Relaxed structures from a DFT study of these cases:
- Os (P63/mmc)
- pseudomorphic Os on TiN(111), with a full layer of O in the places of the next N

They can include metastable forms and reference structures, such as a clean host or a free molecule. Learned potentials proposed many of the starting structures, and made any amorphous part.

Whole layers (N3O2OsTi4, net moment 2.4 μB), relaxed in r2SCAN+rVV10 with the first 4 atoms held:
10
Lattice="2.5869 -1.4935 0 0 2.9871 0 0 0 31.2" pbc="T T F"
O 0 0 2
Ti 1.725 0 2.95
N 0.862 1.494 4.17
Ti 0 0 5.389
N 1.725 0 6.607
Ti 0.862 1.494 7.817
N 0 0 9.054
Ti 1.725 0 10.284
O 0.862 1.494 11.242
Os 1.725 0 14.143

Whole layers (N3O2OsTi4, net moment 1.2 μB), relaxed in r2SCAN+rVV10 with the first 4 atoms held:
10
Lattice="2.5869 -1.4935 0 0 2.9871 0 0 0 31.2" pbc="T T F"
O 0 0 2
Ti 1.725 0 2.95
N 0.862 1.494 4.17
Ti 0 0 5.389
N 1.724 0 6.616
Ti 0.862 1.493 7.848
N 2.586 1.493 9.057
Ti 1.724 -0.001 10.225
O 0.861 1.493 11.341
Os 0.86 1.492 13.303

Whole layers (N3O2OsTi4, net moment 0.8 μB), relaxed in PBEsol with the first 4 atoms held:
10
Lattice="2.5869 -1.4935 0 0 2.9871 0 0 0 31.2" pbc="T T F"
O 0 0 2
Ti 1.725 0 2.95
N 0.862 1.494 4.17
Ti 0 0 5.389
N 1.725 0 6.604
Ti 0.862 1.494 7.824
N 0 0 9.026
Ti 1.724 0 10.179
O 0.862 1.494 11.3
Os 0.862 1.493 13.241

Whole layers (N3O2OsTi4, net moment 0.8 μB), relaxed in rev-vdW-DF2 with the first 4 atoms held:
10
Lattice="2.5869 -1.4935 0 0 2.9871 0 0 0 31.2" pbc="T T F"
O 0 0 2
Ti 1.725 0 2.95
N 0.862 1.494 4.17
Ti 0 0 5.389
N 1.724 0 6.623
Ti 0.862 1.494 7.854
N 2.586 -1.492 9.068
Ti 1.724 0.002 10.236
O 0.861 1.495 11.372
Os 0.861 1.496 13.338

Whole layers (N3O2OsTi4, net moment 1 μB), relaxed in RPBE with the first 4 atoms held:
10
Lattice="2.5869 -1.4935 0 0 2.9871 0 0 0 31.2" pbc="T T F"
O 0 0 2
Ti 1.725 0 2.95
N 0.862 1.494 4.17
Ti 0 0 5.389
N 1.725 0 6.653
Ti 0.862 1.493 7.904
N 0 0 9.138
Ti 1.725 0 10.321
O 0.862 1.493 11.492
Os 0.865 1.489 13.479

Whole layers (N3O2Os2Ti4), relaxed in r2SCAN+rVV10 with the first 4 atoms held:
11
Lattice="2.5869 -1.4935 0 0 2.9871 0 0 0 31.2" pbc="T T F"
O 0 0 2
Ti 1.725 0 2.95
N 0.862 1.494 4.17
Ti 0 0 5.389
N 1.725 0 6.612
Ti 0.863 1.493 7.844
N 0 2.986 9.061
Ti 1.725 -0.001 10.237
O 0.863 1.492 11.32
Os 0.864 1.491 13.414
Os 1.726 -0.003 15.293

Whole layers (N3O2Os2Ti4), relaxed in r2SCAN+rVV10 with the first 4 atoms held:
11
Lattice="2.5869 -1.4935 0 0 2.9871 0 0 0 31.2" pbc="T T F"
O 0 0 2
Ti 1.725 0 2.95
N 0.862 1.494 4.17
Ti 0 0 5.389
N 1.725 0 6.611
Ti 0.863 1.493 7.846
N 0 0 9.062
Ti 1.725 0 10.233
O 0.863 1.493 11.325
Os 0.863 1.493 13.412
Os 0 2.987 15.293

Whole layers (N3O2Os2Ti4), relaxed in r2SCAN+rVV10 with the first 4 atoms held:
11
Lattice="2.5869 -1.4935 0 0 2.9871 0 0 0 31.2" pbc="T T F"
O 0 0 2
Ti 1.725 0 2.95
N 0.862 1.494 4.17
Ti 0 0 5.389
N 1.724 0 6.611
Ti 0.863 1.494 7.833
N 0 0 9.057
Ti 1.72 -0.008 10.257
O 0.865 1.498 11.297
Os 2.115 0.676 13.623
Os 0.401 0.694 15.491

Whole layers (N3O2Os2Ti4), relaxed in r2SCAN+rVV10 with the first 4 atoms held:
11
Lattice="2.5869 -1.4935 0 0 2.9871 0 0 0 31.2" pbc="T T F"
O 0 0 2
Ti 1.725 0 2.95
N 0.862 1.494 4.17
Ti 0 0 5.389
N 1.724 0 6.611
Ti 0.863 1.493 7.834
N 0 2.987 9.058
Ti 1.72 0.008 10.258
O 0.865 1.49 11.296
Os 2.216 -0.851 13.637
Os 1.346 0.656 15.506

Whole layers (N3O2Os2Ti4), relaxed in r2SCAN+rVV10 with the first 4 atoms held:
11
Lattice="2.5869 -1.4935 0 0 2.9871 0 0 0 31.2" pbc="T T F"
O 0 0 2
Ti 1.725 0 2.95
N 0.862 1.494 4.17
Ti 0 0 5.389
N 1.725 0 6.611
Ti 0.863 1.493 7.833
N 0.001 2.986 9.057
Ti 1.72 0.008 10.257
O 0.865 1.488 11.297
Os 2.116 -0.678 13.622
Os 0.402 2.29 15.491

Whole layers (N3O2Os2Ti4), relaxed in PBEsol with the first 4 atoms held:
11
Lattice="2.5869 -1.4935 0 0 2.9871 0 0 0 31.2" pbc="T T F"
O 0 0 2
Ti 1.725 0 2.95
N 0.862 1.494 4.17
Ti 0 0 5.389
N 1.724 0 6.598
Ti 0.862 1.494 7.824
N 2.586 -1.493 9.029
Ti 1.724 0.001 10.185
O 0.862 1.495 11.289
Os 0.862 1.494 13.352
Os 2.586 -1.493 15.229

Whole layers (N3O2Os2Ti4), relaxed in rev-vdW-DF2 with the first 4 atoms held:
11
Lattice="2.5869 -1.4935 0 0 2.9871 0 0 0 31.2" pbc="T T F"
O 0 0 2
Ti 1.725 0 2.95
N 0.862 1.494 4.17
Ti 0 0 5.389
N 1.725 0 6.616
Ti 0.863 1.493 7.853
N 0.001 2.986 9.069
Ti 1.726 -0.002 10.242
O 0.864 1.491 11.354
Os 0.866 1.487 13.446
Os 0.004 2.98 15.342

Whole layers (N3O2Os2Ti4), relaxed in RPBE with the first 4 atoms held:
11
Lattice="2.5869 -1.4935 0 0 2.9871 0 0 0 31.2" pbc="T T F"
O 0 0 2
Ti 1.725 0 2.95
N 0.862 1.494 4.17
Ti 0 0 5.389
N 1.725 0 6.646
Ti 0.862 1.494 7.902
N 0 0 9.139
Ti 1.724 0 10.328
O 0.862 1.494 11.466
Os 0.862 1.494 13.594
Os 0 0 15.507

Whole layers (N3O2Os3Ti4), relaxed in r2SCAN+rVV10 with the first 4 atoms held:
12
Lattice="2.5869 -1.4935 0 0 2.9871 0 0 0 31.2" pbc="T T F"
O 0 0 2
Ti 1.725 0 2.95
N 0.862 1.494 4.17
Ti 0 0 5.389
N 1.725 0 6.612
Ti 0.862 1.494 7.843
N 0 0 9.059
Ti 1.725 0 10.236
O 0.862 1.493 11.316
Os 0.863 1.493 13.393
Os 0 2.986 15.382
Os 1.725 -0.001 17.382

Whole layers (N3O2Os3Ti4), relaxed in r2SCAN+rVV10 with the first 4 atoms held:
12
Lattice="2.5869 -1.4935 0 0 2.9871 0 0 0 31.2" pbc="T T F"
O 0 0 2
Ti 1.725 0 2.95
N 0.862 1.494 4.17
Ti 0 0 5.389
N 1.725 0 6.612
Ti 0.863 1.493 7.846
N 0.001 2.986 9.06
Ti 1.726 -0.002 10.232
O 0.864 1.492 11.324
Os 0.865 1.488 13.391
Os 0.003 2.981 15.35
Os 0.866 1.488 17.295

Whole layers (N3O2Os3Ti4), relaxed in r2SCAN+rVV10 with the first 4 atoms held:
12
Lattice="2.5869 -1.4935 0 0 2.9871 0 0 0 31.2" pbc="T T F"
O 0 0 2
Ti 1.725 0 2.95
N 0.862 1.494 4.17
Ti 0 0 5.389
N 1.725 0 6.613
Ti 0.863 1.493 7.844
N 0.001 2.986 9.063
Ti 1.726 -0.001 10.238
O 0.863 1.492 11.315
Os 0.865 1.491 13.393
Os 1.728 -0.004 15.385
Os 0.003 2.983 17.383

Whole layers (N3O2Os3Ti4), relaxed in r2SCAN+rVV10 with the first 4 atoms held:
12
Lattice="2.5869 -1.4935 0 0 2.9871 0 0 0 31.2" pbc="T T F"
O 0 0 2
Ti 1.725 0 2.95
N 0.862 1.494 4.17
Ti 0 0 5.389
N 1.725 0 6.612
Ti 0.863 1.493 7.846
N 0.001 0 9.063
Ti 1.725 0 10.234
O 0.863 1.493 11.32
Os 0.864 1.493 13.395
Os 1.726 0 15.354
Os 0.864 1.493 17.298

Whole layers (N3O2Os3Ti4), relaxed in PBEsol with the first 4 atoms held:
12
Lattice="2.5869 -1.4935 0 0 2.9871 0 0 0 31.2" pbc="T T F"
O 0 0 2
Ti 1.725 0 2.95
N 0.862 1.494 4.17
Ti 0 0 5.389
N 1.724 0.001 6.599
Ti 0.862 1.496 7.825
N 2.586 -1.49 9.027
Ti 1.724 0.004 10.186
O 0.861 1.498 11.287
Os 0.86 1.503 13.336
Os 2.584 -1.483 15.294
Os 0.859 1.504 17.235

Whole layers (N3O2Os3Ti4), relaxed in rev-vdW-DF2 with the first 4 atoms held:
12
Lattice="2.5869 -1.4935 0 0 2.9871 0 0 0 31.2" pbc="T T F"
O 0 0 2
Ti 1.725 0 2.95
N 0.862 1.494 4.17
Ti 0 0 5.389
N 1.725 0 6.617
Ti 0.862 1.494 7.855
N 0 0 9.07
Ti 1.724 0 10.245
O 0.862 1.494 11.357
Os 0.86 1.494 13.43
Os 2.585 1.494 15.407
Os 0.86 1.494 17.371

Whole layers (N3O2Os3Ti4), relaxed in RPBE with the first 4 atoms held:
12
Lattice="2.5869 -1.4935 0 0 2.9871 0 0 0 31.2" pbc="T T F"
O 0 0 2
Ti 1.725 0 2.95
N 0.862 1.494 4.17
Ti 0 0 5.389
N 1.725 0 6.647
Ti 0.862 1.494 7.903
N 0 0 9.138
Ti 1.725 0 10.328
O 0.862 1.494 11.467
Os 0.863 1.493 13.572
Os 0.001 0 15.567
Os 0.863 1.493 17.553
